Relaxed point defects in Ag3As2K2Cs7I6 (R-3m)

Each is one defect in a periodic cell, named by the atoms that it adds and removes. Nearby atoms may have rearranged, and its site needn't be the most stable one. Unless it was free, the lattice is the bulk crystal's, which may come from another functional.

One I vacancy (Ag9As6Cs21I17K6, net moment 1 μB), relaxed in r2SCAN+rVV10:
59
Lattice="-9.3655 -5.4072 0 9.3655 16.2215 0 0 3.6048 -23.3747" pbc="T T T"
Ag -4.704 0.889 -23.341
Ag -3.11 3.598 -23.326
Ag -4.661 6.296 -23.341
Ag -1.549 6.302 -23.327
Ag 1.549 6.302 -23.327
Ag 0 9.037 -23.341
Ag 1.562 11.729 -23.326
Ag 3.11 14.412 -23.326
Ag 7.804 17.136 -23.326
K 3.122 9.012 -21.615
K 6.244 14.419 -21.615
As -6.26 -0.009 -21.516
As -3.106 5.398 -21.516
As 0 10.833 -21.516
K 0 3.605 -21.357
Cs -3.172 1.774 -19.843
Cs 0 7.268 -19.843
Cs 3.172 12.588 -19.843
I 3.122 9.012 -18.273
I 6.244 14.419 -18.273
Cs -6.318 -0.043 -17.197
Cs -3.048 5.364 -17.197
Cs 0 10.9 -17.197
I -3.122 1.802 -15.772
I 0 7.209 -15.772
I 3.122 12.617 -15.772
Cs 0 3.604 -14.367
Cs 3.122 9.012 -14.374
Cs 6.244 14.419 -14.374
I -6.246 -0.002 -13.071
I -3.119 5.406 -13.071
I 0 10.817 -13.07
Cs -3.125 1.8 -11.712
Cs 0 7.213 -11.712
Cs 3.125 12.615 -11.712
I 0 3.604 -10.364
I 3.121 9.012 -10.355
I 6.244 14.419 -10.355
Cs -6.244 0 -9.046
Cs -3.121 5.407 -9.046
Cs 0 10.815 -9.039
I -3.121 1.802 -7.657
I 0 7.21 -7.658
I 3.121 12.616 -7.657
Cs 0 3.602 -6.285
Cs 3.12 9.013 -6.286
Cs 6.245 14.42 -6.286
I -6.243 0 -5.083
I -3.122 5.407 -5.083
I 0 10.814 -5.051
Cs -3.115 1.798 -3.497
Cs 0 7.217 -3.497
Cs 3.115 12.613 -3.497
As 0 3.619 -1.762
As 3.134 9.005 -1.762
As 6.232 14.412 -1.762
K -6.244 0 -1.73
K -3.122 5.407 -1.73
K 0 10.814 -1.66
